Relaxed structures: Fm-3m RbI(100) on Cmce Bi2TeO6(010)

1 cell of RbI(100) on 1 of Bi2TeO6(010), with [01-1] along [100]; the film is strained by +3.9% and +3.7% in the plane and −0.6% along its normal. The learned potential PET-MAD placed the film on the substrate, for up to three pairs of terminations. DFT then relaxed up to 6 Å on each side of the interface, with the rest of the substrate held and the rest of the film rigid, and the same atoms of each slab alone.

The interface (12 Bi, 5 I, 36 O, 5 Rb and 6 Te atoms), relaxed in r2SCAN+rVV10:
64
Lattice="5.362 0 0 0 5.3732 0 0 0 56" pbc="T T F"
O 1.271 0.973 7.119
O 3.954 1.718 7.117
Bi 2.907 0.309 8.168
Bi 0.225 2.377 8.176
O 5.21 0.562 9.441
O 2.529 2.119 9.444
O 4.227 3.772 10.759
O 1.545 4.285 10.758
Te 5.325 0.004 11.25
Te 2.643 2.679 11.251
O 3.744 1.099 11.717
O 1.063 1.587 11.714
O 2.681 3.08 13.087
O 0 4.98 13.087
Bi 0 2.739 14.101
Bi 2.681 5.321 14.101
O 1.341 1.343 15.407
O 4.021 1.343 15.407
O 1.341 4.03 15.369
O 4.021 4.03 15.369
Bi 0 0.052 16.675
Bi 2.681 2.635 16.675
O 2.681 0.393 17.689
O 0 2.293 17.689
O 1.341 4.03 19.069
O 4.021 4.03 19.069
Te 2.681 0 19.511
Te 0 2.687 19.511
O 1.341 1.343 19.953
O 4.021 1.343 19.953
O 0 3.08 21.333
O 2.681 4.98 21.333
Bi 2.681 2.739 22.347
Bi 0 5.321 22.347
O 1.341 4.03 23.615
O 4.021 4.03 23.615
O 1.341 1.343 23.653
O 4.021 1.343 23.653
Bi 2.681 0.052 24.921
Bi 0 2.635 24.921
O 0 0.393 25.935
O 2.681 2.293 25.935
O 4.278 3.803 27.315
O 1.622 4.279 27.337
Te 2.716 2.693 27.761
Te 0.034 5.372 27.764
O 3.817 1.099 28.209
O 1.147 1.598 28.22
O 2.816 3.203 29.585
O 0.132 4.856 29.561
Bi 2.486 5.165 30.546
Bi 5.148 3.073 31.122
O 1.381 4.073 31.904
O 3.978 4.552 31.88
I 5.221 1.792 34.163
Rb 2.597 4.423 34.327
Rb 5.258 1.827 37.885
I 2.576 4.515 37.952
I 5.262 1.811 41.546
Rb 2.581 4.498 41.546
Rb 5.273 1.821 45.194
I 2.574 4.499 45.188
I 5.261 1.815 48.846
Rb 2.582 4.503 48.807

The strained slab of Fm-3m RbI(100) alone (5 I and 5 Rb atoms), relaxed in r2SCAN+rVV10:
10
Lattice="5.362 0 0 0 5.3732 0 0 0 28" pbc="T T F"
I 5.292 1.814 6.688
Rb 2.619 4.493 6.739
Rb 5.274 1.803 10.355
I 2.591 4.493 10.365
I 5.265 1.798 14.012
Rb 2.584 4.485 14.012
Rb 5.276 1.809 17.66
I 2.577 4.486 17.654
I 5.264 1.803 21.312
Rb 2.585 4.49 21.273
